Relaxed surfaces of TiMoB2 (Amm2)

Miller indices refer to the conventional cell with roughly a = 3.1 Å, b = 3.2 Å, c = 8.4 Å. A slab's termination, or an adsorbate's site, needn't be the most stable one. Unless it was free, the lattice is the bulk crystal's, which may come from another functional.

A (111) slab with C added as an adsorbate (24 B, 1 C, 12 Mo and 12 Ti atoms), relaxed in RPBE with the first 24 atoms held:
49
Lattice="-5.5944 4.3881 0 -7.7504 -4.3881 0 0 0 21.9726" pbc="T T F"
B -6.603 -2.885 6.192
B -7.749 1.503 6.192
B -3.301 1.503 6.192
Mo -8.823 -2.287 6.369
Mo -4.375 -2.287 6.369
Mo -5.521 2.101 6.369
Ti -11.044 -0.557 6.736
Ti -6.596 -0.557 6.736
Ti -2.148 -0.557 6.736
B -7.68 -4.206 6.814
B -8.826 0.182 6.814
B -4.378 0.182 6.814
B -8.76 -3.532 8.251
B -9.906 0.856 8.251
B -5.458 0.856 8.251
Mo -6.536 -2.826 8.436
Mo -7.682 1.562 8.436
Mo -3.234 1.562 8.436
Ti -8.76 -1.123 8.882
Ti -4.312 -1.123 8.882
Ti -5.458 3.266 8.882
B -10.985 -0.397 9.071
B -6.536 -0.397 9.071
B -2.088 -0.397 9.071
B -12.06 0.273 10.414
B -7.625 0.294 10.398
B -3.168 0.292 10.406
Mo -8.67 -3.393 10.613
Mo -9.86 1 10.605
Mo -5.396 1.014 10.589
Ti -10.894 -1.723 10.994
Ti -7.632 2.718 10.994
Ti -6.465 -1.659 11.116
B -8.679 -0.953 11.249
B -4.258 -0.934 11.243
B -5.398 3.381 11.202
B -0.867 -0.274 12.648
B -5.271 -0.099 12.616
Mo -7.602 0.583 12.64
B -9.744 -0.293 12.671
Mo -11.948 0.261 12.691
Mo -3.077 0.466 12.667
Ti -8.496 -2.196 13.234
Ti -4.242 -2.18 13.199
Ti -5.312 2.174 13.215
B -7.57 2.861 13.247
B -10.799 -1.639 13.259
B -6.434 -0.976 13.545
C -6.371 -2.441 13.716

A (111) slab (24 B, 12 Mo and 12 Ti atoms), relaxed in RPBE with the first 24 atoms held:
48
Lattice="-5.5944 4.3881 0 -7.7504 -4.3881 0 0 0 21.9726" pbc="T T F"
B -6.603 -2.885 6.192
B -7.749 1.503 6.192
B -3.301 1.503 6.192
Mo -8.823 -2.287 6.369
Mo -4.375 -2.287 6.369
Mo -5.521 2.101 6.369
Ti -11.044 -0.557 6.736
Ti -6.596 -0.557 6.736
Ti -2.148 -0.557 6.736
B -7.68 -4.206 6.814
B -8.826 0.182 6.814
B -4.378 0.182 6.814
B -8.76 -3.532 8.251
B -9.906 0.856 8.251
B -5.458 0.856 8.251
Mo -6.536 -2.826 8.436
Mo -7.682 1.562 8.436
Mo -3.234 1.562 8.436
Ti -8.76 -1.123 8.882
Ti -4.312 -1.123 8.882
Ti -5.458 3.266 8.882
B -10.985 -0.397 9.071
B -6.536 -0.397 9.071
B -2.088 -0.397 9.071
B -12.068 0.288 10.408
B -7.619 0.287 10.408
B -3.172 0.289 10.409
Mo -8.695 -3.39 10.599
Mo -9.841 0.997 10.598
Mo -5.393 0.998 10.6
Ti -10.926 -1.693 11.015
Ti -6.477 -1.694 11.015
Ti -7.624 2.695 11.015
B -8.697 -0.95 11.237
B -4.249 -0.951 11.236
B -5.395 3.437 11.236
B -9.783 -0.248 12.709
B -5.335 -0.247 12.71
B -0.887 -0.246 12.709
Mo -12.011 0.449 12.666
Mo -7.561 0.449 12.667
Mo -3.115 0.45 12.668
Ti -8.617 -2.231 13.197
Ti -4.167 -2.233 13.195
Ti -5.314 2.157 13.197
B -10.865 -1.54 13.263
B -6.416 -1.542 13.263
B -7.563 2.849 13.263
